Relaxed structures from a DFT study of these cases:
- an O vacancy with added 2 H near the interface of amorphous Al2O3 on amorphous InGaZnO4
- an O vacancy near the interface of amorphous Al2O3 on amorphous InGaZnO4

They can include metastable forms and reference structures, such as a clean host or a free molecule. Learned potentials proposed many of the starting structures, and made any amorphous part.

A periodic cell (Al52Ga20H2In20O157Zn20, charge +1, net moment 1 μB), relaxed in HSE06:
271
Lattice="11 0 0 0 11 0 0 0 25.6374" pbc="T T T"
Ga 8.314 3.732 0.249
O 7.558 9.43 0.226
O 0.269 9.856 0.173
In 2.589 3.906 0.432
Zn 6.91 0.223 0.565
Zn 3.536 0.523 0.628
O 5.704 7.143 0.668
In 3.557 7.42 1.034
In 9.416 9.022 0.97
Ga 5.688 5.244 1.094
O 8.963 5.267 1.135
In 10.937 6.085 1.131
O 1.381 7.659 1.092
O 5.851 3.154 1.18
O 3.832 5.327 1.253
O 9.156 2.6 1.467
Zn 0.071 2.834 1.526
O 3.008 2.162 1.613
O 3.337 9.802 1.56
O 0.435 0.906 1.653
Zn 1.461 9.589 1.757
O 0.924 4.428 2.177
O 5.882 0.252 2.309
O 9.7 7.514 2.48
O 8.892 10.473 2.456
Ga 5.775 2.071 2.609
O 6.363 5.471 2.882
Ga 10.44 0.256 3.021
Zn 8.446 5.833 2.969
O 4.23 7.606 3.049
Zn 8.946 2.885 3.305
Ga 2.855 2.032 3.413
In 4.236 9.742 3.407
O 0.503 9.73 3.484
O 7.313 1.965 3.738
O 1.101 6.696 3.712
O 4.576 2.62 3.88
Ga 1.38 4.856 3.931
Ga 10.806 7.976 3.888
In 7.35 10.728 3.896
Zn 4.99 4.525 4.091
O 3.067 0.362 4.245
In 5.982 7.199 4.236
O 9.415 4.458 4.289
Zn 2.902 7.052 4.341
O 5.995 9.267 4.339
O 10.166 1.443 4.394
O 1.617 2.949 4.413
O 3.194 5.102 4.604
O 7.935 6.862 4.878
O 2.977 8.83 5.126
Zn 1.619 10.209 5.11
Zn 10.713 3.205 5.446
Ga 6.931 2.474 5.505
O 6.356 4.189 5.472
O 8.449 10.143 5.571
O 10.59 8.158 5.672
O 6.139 0.878 5.849
Zn 4.169 0.798 5.895
O 0.809 4.903 5.86
In 8.299 5.061 5.993
O 5.043 6.756 6.103
In 9.7 0.569 6.33
In 2.57 3.759 6.28
O 8.653 2.592 6.364
H 3.233 1.976 6.511
In 8.643 8.2 6.47
Zn 0.328 6.604 6.693
O 0.641 10.779 6.682
In 3.89 8.246 6.923
O 4.412 10.328 7.178
H 0.972 1.702 7.308
O 0.708 2.64 7.277
O 9.439 6.329 7.335
Zn 5.568 5.342 7.414
O 1.714 7.766 7.592
In 6.591 10.739 7.584
O 4.046 4.067 7.676
O 7.139 8.73 7.793
O 7.371 4.577 7.852
Ga 0.81 9.403 7.918
O 8.556 0.526 8.11
In 8.021 2.639 8.505
O 6.087 1.857 8.604
O 10.163 9.124 8.734
Ga 4.432 2.655 8.775
Zn 8.558 5.61 9.004
O 4.191 8.404 8.998
Ga 3.965 10.326 9.025
O 3.458 1.161 9.265
O 5.77 6.163 9.266
O 2.036 9.839 9.28
In 0.273 3.142 9.406
O 9.374 3.834 9.556
Zn 2.287 7.729 9.595
In 6.297 8.167 9.644
O 0.066 1.138 9.743
O 5.812 10.355 9.675
In 9.449 10.922 9.957
O 1.924 4.016 10.081
Zn 1.801 0.487 10.237
Ga 10.014 7.945 10.208
O 8.338 7.09 10.258
O 4.591 3.529 10.447
O 0.537 6.977 10.413
Zn 6.216 1.089 10.546
Ga 4.748 5.376 10.529
O 8.126 1.479 10.571
O 3.242 6.527 10.824
Ga 2.993 3.056 11.349
O 9.782 9.405 11.374
In 1.361 5.484 11.662
O 2.216 1.483 11.806
In 9.086 2.766 11.863
O 3.336 9.418 11.932
O 10.928 3.721 12.04
Zn 7.611 6.312 12.025
Ga 4.234 7.625 12.044
O 5.874 8.581 11.986
O 5.499 6.026 12.12
O 5.281 1.252 12.216
O 8.144 4.54 12.435
Zn 4.931 10.39 12.509
O 2.917 4.345 12.605
O 10.16 1.162 12.895
Ga 0.986 1.3 13.154
O 8.289 7.789 13.245
Ga 9.797 8.95 13.163
Ga 2.25 9.117 13.405
Zn 4.415 4.997 13.538
O 0.541 8.258 13.475
O 0.564 5.604 13.639
O 3.268 7.35 13.554
Ga 5.955 2.056 13.696
O 7.816 2.205 13.781
Al 10.978 3.987 13.823
Ga 6.678 8.479 13.788
O 5.902 3.851 14.029
O 1.518 10.77 13.983
Al 7.76 4.099 14.101
O 6.232 10.23 14.102
O 1.039 2.689 14.327
Al 0.629 6.952 14.696
O 9.502 9.932 14.658
O 9.492 3.877 14.82
In 9.304 1.045 14.856
O 7.473 5.606 15.068
O 3.116 9.244 15.136
O 5.752 7.643 15.247
O 5.325 1.482 15.376
O 4.161 5.729 15.414
Al 3.653 7.526 15.368
O 10.203 7.229 15.662
Al 1.97 10.453 15.721
Al 6.172 10.96 15.705
O 1.982 6.758 15.754
O 3.088 3.432 15.86
Al 5.856 5.726 15.89
Al 1.405 2.565 16.106
Al 8.63 6.507 16.111
Al 9.851 8.971 16.133
O 7.815 0.313 16.241
Al 2.494 5.069 16.153
O 2.256 1.041 16.308
O 10.55 1.897 16.401
Al 4.609 2.784 16.432
O 0.716 4.285 16.41
O 8.198 8.265 16.397
O 0.49 9.665 16.4
Al 9.872 3.594 16.669
O 5.77 4.115 16.797
O 5.53 9.776 16.821
Al 6.524 8.252 16.955
O 8.092 2.788 17.21
O 8.924 5.127 17.208
O 3.96 7.692 17.31
O 6.674 6.425 17.383
Al 7.307 4.282 17.639
O 2.729 10.188 17.683
Al 7.909 1.153 17.792
O 4.309 1.94 17.934
O 2.607 5.237 17.909
Al 4.19 9.333 17.864
O 1.536 2.546 18.113
Al 0.992 9.582 18.107
Al 2.645 1.073 18.154
Al 2.757 6.899 18.369
O 10.288 3.482 18.522
Al 1.128 4.328 18.495
O 10.177 9.076 18.525
O 1.385 7.954 18.586
O 6.495 0.543 18.657
O 9.341 0.802 18.748
Al 10.9 1.796 18.719
O 6.741 8.508 18.734
O 0.099 5.752 18.841
O 0.861 0.188 18.862
Al 9.46 5.038 19.209
Al 7.207 6.79 19.157
O 7.462 4.731 19.336
O 8.94 6.827 19.336
Al 10.692 7.423 19.265
Al 5.122 1.509 19.475
O 4.554 9.352 19.638
Al 9.486 10.285 19.641
Al 6.386 9.975 19.802
O 3.357 0.877 19.881
O 3.478 6.761 19.97
O 1.848 4.266 20.295
O 5.986 2.801 20.449
O 5.962 6.389 20.363
O 0.438 1.885 20.493
O 8.003 10.174 20.505
Al 0.966 0.169 20.736
Al 6.153 4.619 20.782
Al 4.859 7.765 20.75
O 2.072 9.74 20.842
O 5.583 0.353 20.885
O 9.775 4.693 20.929
Al 3.755 10.458 20.939
Al 2.945 5.459 21.025
O 0.116 7.446 20.986
O 10.443 10.323 21.075
Al 1.317 3.02 21.427
O 6.205 8.788 21.462
O 4.37 4.558 21.62
Al 6.603 1.659 21.798
Al 0.074 5.753 21.787
Al 1.675 8.142 21.75
O 3.626 8.248 22.009
O 1.841 6.269 22.142
Al 7.604 9.61 22.127
O 8.266 2.329 22.221
O 7.183 4.835 22.302
Al 8.87 4.187 22.367
O 0.993 0.409 22.546
O 2.688 2.432 22.465
O 0.467 3.981 22.605
O 3.871 10.922 22.737
Al 4.146 3.336 22.881
Al 10.607 10.185 22.858
O 7.011 0.091 23.01
O 9.055 9.038 22.982
O 5.613 2.375 23.109
O 9.788 5.901 23.065
O 0.762 8.801 23.249
Al 2.467 0.834 23.276
O 5.038 6.434 23.621
Al 4.151 7.896 23.625
Al 6.575 5.725 23.713
Al 9.274 7.417 23.729
Al 5.355 10.809 23.701
Al 8.69 1.681 23.827
O 9.979 0.488 24.156
O 9.32 3.516 24.171
O 7.587 7.12 24.201
O 5.364 9.109 24.245
Al 0.106 3.897 24.282
O 4.064 3.435 24.652
O 2.832 8.007 24.754
O 2.154 0.481 24.928
Al 5.72 2.622 25.001
Al 1.044 8.333 24.97
O 7.498 1.932 25.137
O 6.687 4.566 25.102
O 5.192 0.785 25.196
O 0.985 5.083 25.214
O 10.268 7.598 25.193
Al 6.542 8.173 25.191
O 0.611 2.52 25.252
Al 0.44 0.689 25.421

A periodic cell (Al52Ga20In20O158Zn20), relaxed in r2SCAN:
270
Lattice="11 0 0 0 11 0 0 0 25.6374" pbc="T T T"
Ga 8.32 3.693 0.32
O 7.601 9.524 0.262
O 0.258 10.092 0.273
In 2.615 3.961 0.545
Zn 3.609 0.512 0.641
Zn 6.882 0.283 0.658
O 5.707 7.216 0.662
Ga 5.702 5.321 1.09
O 9.015 5.271 1.084
In 3.561 7.562 1.094
O 1.353 7.792 1.12
In 9.426 9.129 1.145
O 5.856 3.233 1.174
In 10.99 6.127 1.199
O 3.844 5.434 1.309
O 3.185 2.193 1.609
O 9.107 2.581 1.615
O 3.321 9.798 1.559
Zn 0.007 2.742 1.672
Zn 1.455 9.814 1.873
O 5.631 0.283 2.173
O 0.956 4.376 2.163
O 0.807 1.067 2.37
Ga 5.603 2.079 2.548
O 9.648 7.5 2.537
O 8.935 10.61 2.599
O 6.397 5.552 2.872
Zn 8.451 5.757 2.942
O 4.323 7.717 3.09
Ga 2.516 1.814 3.29
Ga 10.468 0.284 3.364
In 4.35 9.887 3.434
Zn 8.745 2.796 3.506
O 1.081 6.646 3.609
O 0.441 9.639 3.558
O 7.059 1.957 3.75
O 4.501 2.644 3.911
Zn 4.988 4.622 3.975
Ga 1.363 4.809 3.954
Ga 10.769 7.894 3.974
O 2.959 0.282 4.187
O 9.282 4.466 4.244
Zn 2.897 7.084 4.267
In 6.067 7.32 4.298
O 6.142 9.4 4.348
In 7.521 10.926 4.297
O 1.639 2.957 4.415
O 3.207 5.167 4.55
O 9.967 1.445 4.689
O 7.954 6.884 5.03
Zn 1.681 10.08 5.067
O 3.029 8.75 5.176
Ga 5.665 2.341 5.456
O 6.171 4.151 5.52
Zn 0.044 2.922 5.665
O 8.843 10.068 5.693
O 10.7 8.029 5.765
O 0.817 4.854 5.858
O 6.652 0.91 6.031
In 8.241 4.96 5.961
O 5.107 6.788 6.121
In 2.767 3.927 6.298
O 4.117 2.236 6.585
In 8.726 8.193 6.673
In 9.831 0.503 6.809
Zn 0.305 6.456 6.759
O 0.899 10.684 6.75
In 3.931 8.228 6.983
Zn 2.719 0.856 7.085
O 9.696 2.625 7.141
O 1.453 2.475 7.181
Zn 5.614 5.324 7.354
O 9.412 6.216 7.389
O 4.189 10.336 7.356
O 1.788 7.584 7.621
O 7.39 4.424 7.807
O 7.009 8.781 7.804
In 6.379 10.811 7.752
Ga 0.84 9.188 7.867
O 3.943 4.46 7.973
O 8.409 0.391 8.404
Ga 4.348 2.681 8.511
O 10.127 8.885 8.479
In 8.024 2.562 8.552
O 6.017 1.87 8.655
In 0.212 3.067 8.784
Zn 8.498 5.524 9.022
O 3.293 1.132 9.101
O 4.191 8.278 9.104
O 5.894 6.074 9.262
O 1.932 9.709 9.344
Ga 3.854 10.174 9.251
O 10.894 1.065 9.396
Zn 2.221 7.555 9.593
In 6.301 8.114 9.65
O 9.419 3.852 9.675
O 5.645 10.39 9.919
Zn 1.596 0.509 10.005
O 1.637 3.912 10.018
Ga 9.957 7.93 10.079
O 8.284 7.082 10.219
Ga 4.662 5.26 10.326
In 9.329 0.188 10.41
O 4.487 3.394 10.365
O 0.444 6.933 10.406
Zn 5.972 1.371 10.56
O 7.91 1.718 10.679
O 3.161 6.361 10.78
Ga 2.831 3.005 11.175
O 9.72 9.361 11.285
O 2.114 1.388 11.616
In 1.177 5.333 11.61
In 9.134 3.042 11.706
O 3.405 9.338 11.778
O 5.396 5.895 12.011
Zn 7.475 6.359 11.966
Ga 4.21 7.484 11.958
O 5.911 8.428 11.984
O 5.159 1.22 12.268
O 10.957 3.651 12.301
Zn 5.063 10.304 12.26
O 10.054 1.004 12.495
O 8.1 4.653 12.462
O 2.788 4.184 12.568
Ga 0.862 1.264 12.925
Ga 9.798 8.937 13.091
O 8.307 7.768 13.252
Ga 2.293 9.133 13.262
Zn 4.331 4.858 13.416
O 0.547 8.292 13.392
O 3.236 7.369 13.491
O 0.549 5.626 13.638
Ga 5.94 2.021 13.677
O 7.803 2.21 13.752
Ga 6.689 8.457 13.787
O 1.502 10.767 13.818
O 5.86 3.825 14.025
O 6.28 10.218 14.046
Al 0.039 4.005 14.092
Al 7.717 4.094 14.085
O 0.772 2.383 14.349
Al 0.647 7.01 14.627
O 9.517 9.989 14.571
In 9.329 1.107 14.747
O 9.401 3.836 14.866
O 7.437 5.61 15.06
O 3.098 9.269 15.068
O 5.717 7.632 15.227
O 4.11 5.715 15.32
Al 3.627 7.538 15.299
O 5.332 1.466 15.375
O 10.212 7.283 15.6
Al 1.916 10.48 15.552
O 1.966 6.799 15.732
Al 6.201 10.948 15.653
O 3.048 3.403 15.77
Al 5.799 5.737 15.837
O 0.668 4.271 16.004
Al 2.447 5.064 16.048
Al 8.654 6.524 16.017
Al 1.374 2.523 16.061
Al 9.828 9.021 16.063
O 7.845 0.347 16.201
O 2.222 1.007 16.28
O 8.176 8.275 16.326
O 0.479 9.707 16.333
Al 4.59 2.792 16.37
O 10.498 1.901 16.522
Al 9.773 3.601 16.681
O 5.718 4.142 16.779
O 5.536 9.776 16.78
Al 6.513 8.245 16.925
O 8.048 2.866 17.246
O 8.923 5.198 17.195
O 3.947 7.694 17.272
O 6.627 6.421 17.385
Al 7.257 4.391 17.625
Al 7.894 1.198 17.749
O 2.742 10.206 17.716
O 2.507 5.23 17.825
Al 4.189 9.339 17.824
O 4.276 1.972 17.889
O 1.532 2.613 18.035
Al 1.001 9.625 18.038
Al 2.63 1.081 18.113
Al 2.718 6.901 18.307
O 10.316 3.558 18.499
O 1.371 7.992 18.542
O 10.174 9.125 18.485
O 6.475 0.576 18.608
Al 10.873 1.821 18.609
Al 1.151 4.335 18.639
O 6.76 8.546 18.699
O 0.858 0.237 18.808
O 9.304 0.857 18.75
O 0.121 5.789 18.877
Al 9.46 5.094 19.222
Al 7.212 6.835 19.15
O 7.476 4.798 19.339
O 8.95 6.884 19.348
Al 10.704 7.48 19.262
Al 5.11 1.569 19.425
O 4.561 9.38 19.614
Al 9.475 10.325 19.6
Al 6.387 10.019 19.758
O 3.337 0.935 19.863
O 3.443 6.778 19.925
O 1.872 4.28 20.336
O 5.947 6.446 20.345
O 0.453 1.944 20.436
O 5.962 2.871 20.402
O 8.001 10.195 20.481
Al 0.984 0.234 20.693
Al 4.833 7.804 20.735
O 5.587 0.415 20.84
Al 6.149 4.684 20.785
O 2.087 9.799 20.854
Al 3.774 10.517 20.894
O 9.788 4.75 20.955
Al 2.943 5.516 21.048
O 0.129 7.519 20.994
O 10.464 10.376 21.017
Al 1.298 3.034 21.467
O 6.177 8.841 21.454
O 4.375 4.628 21.622
Al 6.573 1.737 21.755
Al 0.057 5.823 21.835
Al 1.687 8.197 21.777
O 3.611 8.236 22.017
Al 7.592 9.64 22.104
O 8.238 2.384 22.175
O 1.822 6.299 22.165
O 7.192 4.906 22.297
O 2.72 2.477 22.449
Al 8.866 4.216 22.389
O 1.003 0.484 22.547
O 0.449 3.97 22.664
O 3.918 10.934 22.695
Al 10.567 10.188 22.774
Al 4.143 3.427 22.906
O 9.052 9.054 22.928
O 7.038 0.155 22.989
O 5.621 2.469 23.088
O 9.801 5.975 23.116
Al 2.539 0.867 23.224
O 0.763 8.892 23.28
O 5.035 6.453 23.612
Al 4.16 7.924 23.648
Al 6.591 5.782 23.733
Al 5.385 10.842 23.698
Al 8.602 1.673 23.775
Al 9.279 7.486 23.797
O 9.929 0.488 24.006
O 9.286 3.522 24.162
O 7.588 7.19 24.23
O 5.393 9.148 24.245
Al 0.068 3.873 24.352
O 4.052 3.515 24.67
O 2.826 8.084 24.761
O 2.207 0.558 24.883
Al 5.714 2.699 25.008
Al 1.043 8.456 25.037
Al 0.444 0.7 25.072
O 5.192 0.856 25.136
O 6.701 4.609 25.097
O 7.499 1.959 25.159
O 0.985 5.058 25.248
Al 6.58 8.261 25.238
O 10.266 7.762 25.251
O 0.443 2.445 25.353
